Relaxed structures from a DFT study of interstitial B in a stack of monoclinic ZrO2(010) between TiN(001) electrodes with 5.5 more O per nm²

They can include metastable forms and reference structures, such as a clean host or a free molecule. Learned potentials proposed many of the starting structures, and made any amorphous part.

A periodic cell (BN60O124Ti60Zr56), relaxed in r2SCAN:
301
Lattice="10.6607 0 0 3.6445 10.1684 0 0.5174 -0.2549 30.6042" pbc="T T T"
Ti 5.805 7.683 0.008
N 11.237 2.223 0.121
N 11.932 6.377 0.131
Ti 9.852 6.637 0.065
N 6.093 9.818 0.126
N 8.91 0.399 0.199
N 4.814 1.276 0.165
N 7.189 3.008 0.161
N 3.033 3.859 0.196
N 9.546 4.671 0.243
N 5.387 5.594 0.199
N 7.816 7.221 0.24
N 3.659 8.115 0.201
N 10.197 8.921 0.225
Ti 11.299 2.117 2.14
N 0.336 0.054 2.237
Ti 8.951 0.469 2.201
N 6.853 0.889 2.203
Ti 4.768 1.299 2.186
N 2.708 1.73 2.205
N 9.236 2.558 2.19
Ti 7.171 2.981 2.21
N 5.09 3.431 2.171
Ti 3.014 3.787 2.226
N 11.63 4.258 2.159
Ti 9.554 4.636 2.246
N 7.472 5.109 2.216
N 3.341 5.996 2.177
Ti 11.954 6.386 2.24
N 9.875 6.789 2.204
N 5.734 7.687 2.212
Ti 3.663 8.171 2.21
N 12.254 8.509 2.185
N 8.116 9.358 2.187
Ti 6.037 9.848 2.202
Ti 5.39 5.563 2.264
Ti 7.802 7.234 2.275
Ti 10.192 8.959 2.266
N 8.916 0.469 4.336
N 4.774 1.304 4.332
Ti 2.71 1.722 4.34
N 11.306 2.154 4.315
Ti 9.238 2.569 4.329
N 7.17 2.992 4.32
Ti 5.09 3.398 4.335
N 3.024 3.847 4.319
Ti 11.633 4.248 4.291
N 9.557 4.673 4.333
Ti 7.482 5.085 4.327
N 5.407 5.541 4.315
Ti 3.33 5.979 4.293
N 11.935 6.379 4.315
Ti 9.872 6.787 4.323
N 7.796 7.227 4.333
N 3.655 8.098 4.339
Ti 12.258 8.516 4.34
N 10.183 8.926 4.325
N 6.036 9.789 4.347
Ti 0.324 0.057 4.407
Ti 6.85 0.892 4.357
Ti 5.712 7.69 4.357
Ti 8.107 9.377 4.352
Ti 8.913 0.52 6.446
Ti 7.199 2.986 6.422
Ti 2.998 3.842 6.42
Ti 9.564 4.638 6.417
N 7.481 5.092 6.449
Ti 5.38 5.506 6.363
Ti 11.949 6.346 6.394
Ti 7.793 7.185 6.393
Ti 10.197 8.926 6.385
N 0.303 0.058 6.528
N 6.839 0.889 6.501
Ti 4.76 1.302 6.469
N 2.708 1.73 6.475
Ti 11.299 2.193 6.461
N 9.243 2.573 6.469
N 5.098 3.399 6.467
N 11.623 4.27 6.477
N 3.331 5.961 6.456
N 9.863 6.785 6.46
N 5.709 7.649 6.497
Ti 3.625 8.061 6.469
N 12.246 8.514 6.478
N 8.104 9.341 6.483
Ti 6.015 9.842 6.462
N 3.056 3.859 8.437
N 5.427 5.505 8.408
N 11.907 6.418 8.407
N 10.209 8.881 8.422
N 4.741 1.298 8.537
N 11.334 2.186 8.484
N 7.19 2.985 8.521
N 9.535 4.665 8.468
N 7.788 7.168 8.463
Ti 5.697 7.454 8.504
N 3.607 8.035 8.521
Ti 10.829 0.212 8.626
N 8.87 0.547 8.615
Ti 5.114 3.441 8.575
Ti 9.857 6.725 8.618
Ti 8.302 9.22 8.598
N 5.982 9.825 8.554
Ti 6.866 0.954 8.695
Ti 7.454 5.098 8.712
Ti 12.192 8.429 8.655
Ti 3.282 5.984 8.925
Ti 2.745 1.875 9.018
Ti 11.708 4.328 8.986
Ti 9.302 2.711 9.087
B 6.012 9.554 9.965
O 12.745 5.295 10.373
O 5.778 8.282 10.397
O 8.552 8.897 10.424
O 5.065 3.405 10.53
O 10.636 3.63 10.502
O 10.047 6.368 10.508
O 10.658 0.603 10.618
O 7.44 5.026 10.562
O 4.386 6.127 10.596
O 11.99 8.584 10.577
O 6.75 0.83 10.652
O 2.437 2.752 10.662
O 2.759 0.403 10.769
O 8.532 2.545 10.948
Zr 8.754 0.31 11.486
Zr 3.547 4.471 11.56
Zr 9.124 4.685 11.582
Zr 6.449 2.615 11.829
Zr 11.54 2.156 11.962
Zr 10.752 7.537 12.026
Zr 7.984 9.893 11.96
Zr 5.226 7.245 12.144
O 4.855 1.456 12.732
O 9.171 6.298 12.878
O 10.012 1.13 12.965
O 3.698 6.152 12.96
O 10.383 3.644 13.104
O 2.316 3.673 13.095
O 5.04 3.811 13.128
O 7.718 3.778 13.11
O 6.816 8.699 13.078
O 9.492 8.853 13.107
O 12.129 8.909 13.071
O 7.444 1.179 13.181
O 4.224 8.644 13.187
O 2.053 1.145 13.317
O 11.724 6.347 13.314
O 6.435 6.249 13.386
Zr 13.372 7.471 14.148
Zr 3.613 2.387 14.174
Zr 8.949 2.377 14.184
Zr 8.075 7.367 14.199
Zr 6.266 4.609 14.634
Zr 11.621 4.639 14.595
Zr 5.406 9.696 14.602
Zr 10.793 9.757 14.627
O 3.546 0.603 15.246
O 8.774 0.684 15.399
O 7.937 5.728 15.399
O 2.569 5.756 15.386
O 2.18 3.24 15.706
O 7.502 3.23 15.731
O 4.828 3.254 15.677
O 10.188 3.275 15.671
O 3.951 8.346 15.703
O 6.625 8.332 15.72
O 9.314 8.349 15.651
O 11.957 8.356 15.706
O 0.838 0.655 16.03
O 6.139 0.678 16.012
O 5.284 5.738 16.045
O 10.611 5.748 16.009
Zr 8.939 4.631 16.798
Zr 3.584 4.66 16.777
Zr 8.079 9.717 16.763
Zr 13.411 9.727 16.792
Zr 6.219 2.356 17.23
Zr 11.563 2.357 17.222
Zr 5.364 7.444 17.224
Zr 10.704 7.435 17.213
O 4.483 1.274 17.9
O 9.843 1.283 17.933
O 3.651 6.361 17.939
O 8.99 6.358 17.928
O 2.325 3.739 18.262
O 4.992 3.741 18.337
O 7.66 3.736 18.281
O 10.328 3.749 18.33
O 4.142 8.835 18.345
O 6.811 8.821 18.259
O 9.477 8.831 18.317
O 12.142 8.82 18.259
O 1.829 1.268 18.675
O 7.149 1.267 18.678
O 6.306 6.352 18.683
O 11.638 6.352 18.674
Zr 3.551 2.344 19.384
Zr 8.883 2.344 19.392
Zr 8.03 7.428 19.385
Zr 13.365 7.434 19.395
Zr 6.261 4.631 19.836
Zr 11.59 4.634 19.831
Zr 5.41 9.714 19.838
Zr 10.735 9.711 19.83
O 3.501 0.613 20.52
O 8.819 0.618 20.526
O 2.66 5.699 20.527
O 7.994 5.697 20.524
O 2.154 3.234 20.937
O 4.82 3.227 20.875
O 10.143 3.235 20.869
O 3.971 8.311 20.882
O 6.631 8.312 20.941
O 9.3 8.311 20.868
O 11.962 8.314 20.933
O 7.485 3.238 20.967
O 0.804 0.625 21.271
O 6.161 0.607 21.295
O 5.327 5.691 21.307
O 10.645 5.695 21.297
Zr 3.595 4.609 22.002
Zr 8.92 4.611 22.017
Zr 8.064 9.691 22.001
Zr 13.402 9.704 21.996
Zr 6.208 2.343 22.441
Zr 11.528 2.359 22.431
Zr 10.683 7.421 22.428
Zr 5.362 7.412 22.453
O 4.497 1.237 23.136
O 3.632 6.325 23.148
O 8.949 6.341 23.145
O 9.813 1.245 23.181
O 2.318 3.738 23.489
O 7.668 3.725 23.544
O 10.321 3.737 23.534
O 4.104 8.792 23.524
O 6.78 8.783 23.486
O 9.444 8.799 23.529
O 12.108 8.809 23.467
O 4.992 3.717 23.554
O 1.828 1.246 23.809
O 7.165 1.278 23.884
O 6.275 6.312 23.935
O 11.635 6.325 23.878
Zr 3.528 2.321 24.58
Zr 8.899 2.34 24.647
Zr 7.982 7.376 24.614
Zr 13.313 7.379 24.589
Zr 5.316 9.737 25.02
Zr 10.688 9.725 24.979
Zr 6.283 4.573 25.109
Zr 11.606 4.632 25.085
O 3.34 0.626 25.727
O 7.929 5.728 25.839
O 8.649 0.704 25.881
O 2.623 5.69 25.873
O 3.846 8.307 26.047
O 4.834 3.135 26.081
O 2.188 3.174 26.137
O 10.218 3.289 26.056
O 9.212 8.303 26.086
O 11.89 8.386 26.089
O 6.494 8.354 26.197
O 5.883 0.558 26.335
O 11.247 0.675 26.312
O 7.527 3.243 26.305
O 10.577 5.847 26.41
O 5.197 5.604 26.466
Zr 7.901 9.682 27.198
Zr 13.312 9.668 27.247
Zr 3.607 4.415 27.286
Zr 9.083 4.676 27.289
Zr 5.114 7.333 27.522
Zr 6.218 2.129 27.562
Zr 11.557 2.251 27.642
Zr 10.584 7.639 27.594
O 4.43 1.142 28.383
O 4.199 8.915 28.469
O 10.017 3.294 28.579
O 2.047 3.783 28.631
O 12.249 8.374 28.639
O 2.083 0.795 28.67
O 7.419 0.944 28.689
O 10.204 0.967 28.702
O 5.264 3.517 28.704
O 3.885 5.988 28.664
O 9.118 8.776 28.669
O 7.755 4.799 28.773
O 10.106 6.156 28.811
O 6.561 7.566 28.808
Ti 0.745 -0.13 29.977
Ti 3.333 1.216 30.068
Ti 9.778 2.368 30.259
Ti 7.366 0.734 30.485
Ti 12.268 3.995 30.53
Ti 7.94 4.86 30.535
Ti 5.493 3.325 30.576
Ti 3.861 5.867 30.575
Ti 12.659 8.279 30.56
Ti 8.784 8.985 30.561

A periodic cell (BN60O124Ti60Zr56), relaxed in r2SCAN:
301
Lattice="10.6607 0 0 3.6445 10.1684 0 0.5174 -0.2549 30.6042" pbc="T T T"
Ti 5.767 7.698 0.007
N 11.175 2.258 0.125
N 11.891 6.399 0.124
Ti 9.811 6.656 0.062
N 6.054 9.844 0.116
N 8.872 0.431 0.199
N 4.777 1.304 0.157
N 7.15 3.033 0.165
N 2.991 3.886 0.186
N 9.499 4.697 0.249
N 5.35 5.62 0.187
N 7.782 7.24 0.233
N 3.616 8.146 0.188
N 10.159 8.945 0.223
Ti 11.253 2.151 2.135
N 0.29 0.089 2.226
Ti 8.905 0.506 2.195
N 6.811 0.916 2.2
Ti 4.722 1.337 2.189
N 2.658 1.763 2.199
N 9.188 2.589 2.215
Ti 7.129 3.017 2.211
N 5.045 3.464 2.163
Ti 2.964 3.823 2.213
N 11.581 4.287 2.157
Ti 9.507 4.657 2.246
N 7.427 5.138 2.215
N 3.295 6.024 2.164
Ti 11.902 6.41 2.232
N 9.83 6.815 2.203
N 5.69 7.715 2.198
Ti 3.614 8.198 2.201
N 12.208 8.539 2.178
N 8.073 9.387 2.175
Ti 5.989 9.887 2.182
Ti 5.349 5.584 2.252
Ti 7.762 7.253 2.27
Ti 10.151 8.986 2.257
N 8.864 0.495 4.329
N 4.726 1.342 4.306
Ti 2.655 1.773 4.345
N 11.252 2.192 4.316
N 7.115 3.028 4.315
Ti 5.04 3.446 4.323
N 2.973 3.887 4.305
Ti 11.577 4.288 4.286
N 9.502 4.713 4.345
Ti 7.432 5.13 4.322
N 5.358 5.581 4.31
Ti 3.281 6.007 4.272
N 11.884 6.412 4.313
Ti 9.819 6.82 4.325
N 7.745 7.265 4.33
Ti 5.666 7.722 4.338
N 3.604 8.131 4.315
Ti 12.202 8.544 4.328
N 10.128 8.958 4.324
Ti 8.058 9.403 4.325
N 5.987 9.827 4.3
Ti 0.274 0.089 4.391
Ti 6.801 0.92 4.351
Ti 9.183 2.601 4.37
Ti 8.844 0.522 6.442
Ti 4.723 1.338 6.406
Ti 7.128 3.044 6.411
N 5.043 3.452 6.444
Ti 2.948 3.925 6.411
Ti 5.343 5.576 6.383
N 3.282 6.004 6.442
Ti 11.887 6.373 6.412
Ti 7.722 7.236 6.397
Ti 3.577 8.058 6.419
Ti 10.124 8.952 6.396
Ti 5.972 9.866 6.417
N 0.251 0.089 6.469
N 6.785 0.908 6.49
N 2.652 1.79 6.479
Ti 11.244 2.264 6.459
N 9.178 2.608 6.526
N 11.564 4.311 6.455
Ti 9.505 4.696 6.451
N 7.428 5.142 6.453
N 9.801 6.828 6.473
N 5.654 7.709 6.487
N 12.188 8.543 6.464
N 8.039 9.388 6.451
N 3.002 3.925 8.402
N 5.381 5.567 8.4
N 11.853 6.448 8.412
N 10.122 8.931 8.426
Ti 0.245 0.139 8.481
N 4.693 1.338 8.504
N 11.256 2.198 8.505
N 7.094 3.031 8.471
Ti 5.101 3.447 8.541
N 9.489 4.688 8.541
N 7.705 7.23 8.47
Ti 5.625 7.686 8.545
N 3.561 8.068 8.48
N 5.963 9.898 8.472
N 8.835 0.493 8.619
Ti 9.791 6.833 8.621
Ti 12.172 8.483 8.636
Ti 8.015 9.385 8.565
Ti 6.755 0.835 8.655
Ti 2.665 1.883 8.749
Ti 9.076 2.661 8.734
Ti 7.368 5.209 8.766
Ti 3.307 5.999 8.915
Ti 11.647 4.375 9.079
O 2.161 5.324 10.369
O 8.283 9.056 10.35
O 10.818 0.003 10.512
O 5.131 3.396 10.497
O 9.996 6.448 10.497
O 5.461 8.378 10.528
O 6.757 0.818 10.623
O 2.576 2.591 10.555
O 7.427 5.071 10.587
O 4.451 6.064 10.61
O 11.959 8.562 10.556
O 8.604 2.548 10.743
O 10.902 3.769 10.727
B 5.061 9.662 10.82
Zr 8.726 0.297 11.381
O 2.268 0.315 11.458
Zr 3.621 4.412 11.513
Zr 9.187 4.631 11.513
Zr 6.482 2.592 11.802
Zr 1.113 2.229 12.008
Zr 10.814 7.483 12.048
Zr 7.9 9.861 12.002
Zr 5.275 7.12 12.181
O 10.053 1.202 12.674
O 4.799 1.458 12.659
O 9.244 6.233 12.875
O 2.391 3.637 13.039
O 7.798 3.706 13.048
O 3.746 6.086 12.984
O 9.517 8.829 13.049
O 12.183 8.877 13.04
O 7.495 1.135 13.118
O 5.12 3.772 13.124
O 10.43 3.658 13.181
O 4.289 8.591 13.213
O 6.847 8.601 13.154
O 11.789 6.312 13.345
O 6.537 6.159 13.4
O 1.9 1.308 13.704
Zr 9.051 2.335 14.121
Zr 3.673 2.344 14.231
Zr 8.155 7.296 14.199
Zr 13.428 7.437 14.16
Zr 6.345 4.551 14.643
Zr 11.672 4.605 14.62
Zr 5.465 9.637 14.641
Zr 10.864 9.718 14.589
O 3.717 0.493 15.154
O 8.935 0.604 15.274
O 2.637 5.732 15.403
O 8.011 5.663 15.409
O 9.396 8.301 15.626
O 2.26 3.228 15.733
O 4.899 3.207 15.692
O 7.583 3.156 15.704
O 10.258 3.203 15.69
O 4.015 8.299 15.718
O 12.018 8.324 15.699
O 6.704 8.279 15.766
O 6.272 0.617 16.037
O 10.672 5.697 16.022
O 5.358 5.688 16.057
O 0.968 0.553 16.166
Zr 3.648 4.635 16.793
Zr 9.003 4.569 16.802
Zr 8.157 9.659 16.766
Zr 13.471 9.694 16.799
Zr 6.28 2.314 17.225
Zr 11.619 2.321 17.231
Zr 5.423 7.409 17.237
Zr 10.761 7.399 17.209
O 4.506 1.245 17.855
O 9.85 1.267 17.903
O 9.042 6.321 17.923
O 3.707 6.326 17.955
O 2.377 3.71 18.275
O 5.045 3.698 18.344
O 7.705 3.699 18.269
O 10.377 3.713 18.345
O 6.864 8.794 18.275
O 9.53 8.795 18.308
O 12.189 8.791 18.256
O 4.187 8.798 18.36
O 7.17 1.243 18.707
O 1.85 1.258 18.728
O 6.356 6.316 18.691
O 11.688 6.321 18.675
Zr 3.599 2.308 19.383
Zr 8.924 2.313 19.399
Zr 8.08 7.387 19.383
Zr 13.41 7.405 19.401
Zr 6.3 4.597 19.841
Zr 11.636 4.603 19.837
Zr 5.454 9.682 19.846
Zr 10.778 9.68 19.835
O 3.561 0.576 20.509
O 8.872 0.581 20.513
O 2.7 5.672 20.533
O 8.037 5.66 20.522
O 2.197 3.205 20.945
O 4.857 3.196 20.879
O 10.18 3.204 20.875
O 4.011 8.281 20.891
O 6.674 8.279 20.949
O 9.341 8.283 20.862
O 12.003 8.284 20.936
O 7.524 3.205 20.967
O 0.851 0.589 21.292
O 6.211 0.57 21.31
O 5.366 5.66 21.309
O 10.683 5.666 21.3
Zr 3.628 4.582 22.006
Zr 8.955 4.583 22.021
Zr 8.1 9.661 22.004
Zr 13.439 9.679 22.002
Zr 6.235 2.318 22.44
Zr 11.558 2.337 22.43
Zr 10.714 7.397 22.425
Zr 5.392 7.389 22.45
O 4.519 1.216 23.132
O 3.659 6.301 23.148
O 8.974 6.318 23.141
O 9.833 1.226 23.179
O 2.34 3.72 23.492
O 7.691 3.705 23.543
O 10.346 3.715 23.538
O 4.129 8.768 23.526
O 6.805 8.764 23.486
O 9.47 8.773 23.527
O 12.132 8.79 23.467
O 5.017 3.693 23.555
O 1.848 1.228 23.812
O 7.185 1.26 23.889
O 6.297 6.291 23.935
O 11.656 6.305 23.879
Zr 3.546 2.301 24.578
Zr 8.916 2.322 24.647
Zr 8.003 7.356 24.606
Zr 13.335 7.357 24.584
Zr 5.332 9.722 25.021
Zr 10.706 9.707 24.98
Zr 6.294 4.556 25.11
Zr 11.62 4.617 25.088
O 3.355 0.609 25.723
O 7.942 5.714 25.836
O 8.66 0.689 25.882
O 2.638 5.675 25.87
O 3.86 8.293 26.044
O 4.837 3.124 26.078
O 2.195 3.158 26.138
O 10.219 3.283 26.06
O 9.228 8.288 26.081
O 11.906 8.368 26.086
O 6.508 8.336 26.193
O 5.9 0.543 26.337
O 11.256 0.666 26.304
O 7.529 3.229 26.307
O 10.593 5.834 26.415
O 5.212 5.587 26.473
Zr 7.915 9.66 27.188
Zr 13.323 9.653 27.24
Zr 3.608 4.405 27.291
Zr 9.082 4.677 27.29
Zr 5.118 7.323 27.518
Zr 6.205 2.127 27.56
Zr 11.544 2.251 27.634
Zr 10.593 7.632 27.592
O 4.413 1.127 28.37
O 4.213 8.924 28.459
O 10.004 3.299 28.583
O 2.021 3.797 28.622
O 12.241 8.389 28.641
O 2.055 0.827 28.679
O 7.4 0.965 28.703
O 10.181 0.965 28.689
O 5.232 3.513 28.698
O 3.867 5.997 28.655
O 9.118 8.77 28.664
O 7.735 4.806 28.763
O 10.084 6.158 28.806
O 6.553 7.583 28.809
Ti 0.719 -0.12 29.97
Ti 3.322 1.229 30.054
Ti 9.741 2.373 30.245
Ti 7.324 0.757 30.496
Ti 12.231 4.016 30.515
Ti 7.9 4.879 30.526
Ti 5.458 3.343 30.578
Ti 3.822 5.889 30.568
Ti 12.625 8.303 30.571
Ti 8.752 8.998 30.555

A periodic cell (BN60O124Ti60Zr56), relaxed in r2SCAN:
301
Lattice="10.6607 0 0 3.6445 10.1684 0 0.5174 -0.2549 30.6042" pbc="T T T"
Ti 5.805 7.696 0.013
Ti 8.264 9.262 -0.002
N 11.226 2.244 0.126
N 11.928 6.395 0.139
Ti 9.845 6.648 0.068
N 6.081 9.84 0.124
N 8.905 0.419 0.21
N 4.811 1.298 0.163
N 7.185 3.023 0.171
N 3.027 3.882 0.2
N 5.383 5.614 0.2
N 7.812 7.231 0.243
N 3.654 8.135 0.205
N 10.198 8.938 0.233
N 9.539 4.687 0.252
N 0.328 0.076 2.248
Ti 8.947 0.49 2.206
N 6.85 0.909 2.22
Ti 4.759 1.327 2.195
N 2.705 1.75 2.209
Ti 11.295 2.138 2.153
N 9.228 2.578 2.208
Ti 7.17 3.003 2.219
N 5.086 3.455 2.175
Ti 3.008 3.811 2.232
N 11.624 4.28 2.168
N 7.467 5.129 2.225
N 3.336 6.018 2.183
Ti 11.942 6.408 2.25
N 9.869 6.813 2.216
N 5.729 7.708 2.214
Ti 3.656 8.19 2.216
N 12.25 8.531 2.202
N 8.115 9.378 2.179
Ti 6.037 9.872 2.201
Ti 9.547 4.659 2.256
Ti 5.388 5.58 2.267
Ti 7.806 7.248 2.282
Ti 10.187 8.977 2.273
N 4.771 1.327 4.334
Ti 2.707 1.744 4.347
N 11.302 2.177 4.318
Ti 9.232 2.591 4.347
N 7.164 3.02 4.325
Ti 5.085 3.432 4.332
N 3.019 3.869 4.321
Ti 11.627 4.271 4.299
N 9.551 4.699 4.343
Ti 7.475 5.12 4.34
N 5.403 5.571 4.322
Ti 3.325 5.999 4.299
N 11.93 6.403 4.325
Ti 9.868 6.817 4.342
N 3.647 8.122 4.342
N 10.174 8.95 4.35
Ti 8.098 9.396 4.307
Ti 0.323 0.075 4.408
N 8.912 0.489 4.355
Ti 6.85 0.909 4.393
N 7.79 7.256 4.352
Ti 5.704 7.713 4.356
Ti 12.251 8.543 4.363
N 6.031 9.813 4.358
Ti 11.29 2.232 6.447
Ti 7.191 3.025 6.425
Ti 3 3.88 6.417
Ti 9.553 4.671 6.425
Ti 5.389 5.565 6.375
Ti 11.942 6.373 6.402
Ti 7.778 7.267 6.417
Ti 10.133 8.96 6.432
N 0.293 0.086 6.519
Ti 8.894 0.538 6.462
N 6.831 0.913 6.52
Ti 4.763 1.297 6.466
N 2.709 1.753 6.482
N 9.23 2.594 6.495
N 5.1 3.44 6.454
N 11.618 4.299 6.488
N 7.479 5.137 6.46
N 3.328 5.986 6.469
N 9.854 6.818 6.488
N 5.7 7.682 6.511
Ti 3.631 8.072 6.46
N 12.231 8.549 6.503
N 8.09 9.372 6.489
Ti 6.058 9.824 6.495
N 3.063 3.852 8.425
N 5.423 5.548 8.406
N 11.913 6.441 8.412
N 4.766 1.393 8.494
N 11.314 2.209 8.453
N 7.173 3.026 8.506
N 9.524 4.686 8.473
N 7.799 7.235 8.517
N 3.598 8.037 8.526
N 10.147 8.926 8.461
N 5.926 9.799 8.486
Ti 10.913 0.259 8.568
Ti 6.809 0.953 8.62
Ti 5.145 3.497 8.553
Ti 9.895 6.732 8.626
Ti 5.62 7.542 8.574
Ti 12.232 8.467 8.65
Ti 7.451 5.153 8.723
N 8.914 0.552 8.783
Ti 2.847 1.863 8.921
Ti 3.261 5.97 8.9
Ti 9.217 2.708 9.015
Ti 11.658 4.307 8.956
Ti 8.267 9.105 8.98
B 5.775 9.747 10.057
O 3.371 0.254 10.421
O 2.078 5.197 10.35
O 5.815 8.347 10.428
O 0.934 0.306 10.482
O 5.096 3.463 10.525
O 10.629 3.514 10.488
O 10.152 6.214 10.508
O 7.446 5.106 10.562
O 4.359 6.166 10.57
O 11.95 8.564 10.567
O 6.598 0.798 10.709
O 2.555 2.619 10.665
O 8.894 8.567 10.7
O 8.419 2.557 10.873
Zr 8.522 0.286 11.463
Zr 3.56 4.482 11.543
Zr 9.126 4.632 11.546
Zr 6.394 2.618 11.838
Zr 11.67 2.206 11.931
Zr 10.66 7.516 11.976
Zr 8.092 9.838 12.011
Zr 5.243 7.253 12.119
O 9.989 1.154 12.61
O 4.897 1.408 12.824
O 9.13 6.265 12.844
O 3.695 6.139 12.928
O 12.092 8.888 13.033
O 2.312 3.631 13.061
O 10.393 3.627 13.099
O 7.715 3.736 13.102
O 5.022 3.791 13.13
O 6.841 8.684 13.075
O 7.461 1.135 13.155
O 4.228 8.627 13.179
O 9.502 8.807 13.226
O 2.091 1.075 13.267
O 11.695 6.333 13.314
O 6.417 6.236 13.404
Zr 8.989 2.332 14.113
Zr 13.359 7.446 14.108
Zr 3.615 2.355 14.184
Zr 8.08 7.325 14.213
Zr 6.28 4.577 14.631
Zr 11.617 4.64 14.581
Zr 5.433 9.647 14.598
Zr 10.815 9.708 14.648
O 3.559 0.577 15.26
O 8.873 0.629 15.291
O 2.59 5.731 15.355
O 7.951 5.682 15.395
O 10.197 3.235 15.639
O 2.19 3.219 15.688
O 4.844 3.221 15.674
O 7.531 3.174 15.704
O 3.967 8.31 15.687
O 6.642 8.295 15.717
O 9.322 8.302 15.698
O 11.974 8.326 15.707
O 0.868 0.625 16.012
O 6.188 0.639 16.032
O 10.626 5.713 16.019
O 5.305 5.699 16.055
Zr 3.592 4.639 16.767
Zr 8.955 4.583 16.788
Zr 8.095 9.688 16.775
Zr 13.438 9.692 16.778
Zr 6.234 2.336 17.226
Zr 11.575 2.331 17.204
Zr 5.372 7.413 17.221
Zr 10.704 7.407 17.222
O 4.5 1.252 17.898
O 9.839 1.261 17.896
O 3.65 6.341 17.925
O 8.995 6.321 17.927
O 2.334 3.716 18.248
O 12.15 8.798 18.248
O 5 3.72 18.332
O 7.668 3.711 18.266
O 10.34 3.716 18.318
O 4.151 8.815 18.332
O 6.82 8.796 18.253
O 9.484 8.803 18.333
O 1.832 1.247 18.666
O 7.156 1.248 18.683
O 6.307 6.331 18.687
O 11.644 6.329 18.681
Zr 3.56 2.325 19.377
Zr 8.894 2.316 19.384
Zr 8.04 7.399 19.386
Zr 13.37 7.414 19.392
Zr 6.267 4.607 19.836
Zr 11.598 4.609 19.829
Zr 5.419 9.694 19.835
Zr 10.745 9.69 19.832
O 3.512 0.592 20.51
O 8.839 0.593 20.512
O 2.672 5.676 20.518
O 8.001 5.672 20.521
O 2.163 3.212 20.932
O 4.827 3.207 20.87
O 10.15 3.214 20.861
O 3.98 8.293 20.874
O 6.639 8.293 20.937
O 9.307 8.289 20.872
O 11.972 8.294 20.93
O 7.495 3.214 20.96
O 0.818 0.605 21.271
O 6.175 0.585 21.297
O 5.338 5.669 21.307
O 10.657 5.673 21.297
Zr 3.601 4.592 22.002
Zr 8.929 4.591 22.015
Zr 8.071 9.673 21.999
Zr 13.413 9.686 21.996
Zr 6.214 2.327 22.439
Zr 11.535 2.342 22.429
Zr 10.688 7.403 22.427
Zr 5.369 7.396 22.451
O 4.5 1.224 23.13
O 3.635 6.312 23.142
O 8.953 6.324 23.14
O 9.815 1.232 23.172
O 2.322 3.723 23.486
O 7.672 3.711 23.539
O 10.327 3.721 23.533
O 4.111 8.778 23.521
O 6.786 8.77 23.48
O 9.45 8.783 23.529
O 12.114 8.796 23.464
O 4.998 3.702 23.552
O 1.832 1.233 23.809
O 7.167 1.266 23.886
O 6.278 6.3 23.934
O 11.639 6.313 23.88
Zr 3.532 2.306 24.581
Zr 8.902 2.329 24.646
Zr 7.988 7.365 24.611
Zr 13.319 7.368 24.589
Zr 5.324 9.726 25.022
Zr 10.691 9.713 24.982
Zr 6.285 4.563 25.109
Zr 11.609 4.624 25.088
O 3.35 0.611 25.724
O 7.934 5.716 25.834
O 8.656 0.693 25.875
O 2.629 5.681 25.871
O 3.853 8.298 26.046
O 4.835 3.128 26.08
O 2.192 3.166 26.138
O 10.218 3.28 26.057
O 9.217 8.29 26.085
O 11.896 8.377 26.091
O 6.502 8.34 26.194
O 5.893 0.544 26.343
O 11.255 0.669 26.311
O 7.527 3.234 26.304
O 10.583 5.837 26.417
O 5.205 5.595 26.472
Zr 7.91 9.661 27.208
Zr 13.32 9.662 27.245
Zr 3.61 4.411 27.293
Zr 9.084 4.672 27.289
Zr 5.12 7.329 27.524
Zr 6.208 2.128 27.564
Zr 11.556 2.251 27.641
Zr 10.586 7.643 27.604
O 4.425 1.138 28.377
O 4.207 8.918 28.467
O 10.019 3.3 28.584
O 2.046 3.786 28.632
O 12.252 8.386 28.645
O 2.076 0.807 28.672
O 7.423 0.962 28.694
O 10.2 0.968 28.7
O 5.255 3.517 28.706
O 3.884 5.994 28.666
O 9.129 8.779 28.672
O 7.754 4.806 28.772
O 10.11 6.159 28.816
O 6.564 7.583 28.81
Ti 0.744 -0.122 29.973
Ti 3.333 1.225 30.06
Ti 9.777 2.38 30.262
Ti 7.361 0.755 30.484
Ti 12.269 4.006 30.532
Ti 7.932 4.876 30.535
Ti 5.488 3.333 30.588
Ti 3.858 5.886 30.579
Ti 12.65 8.296 30.569
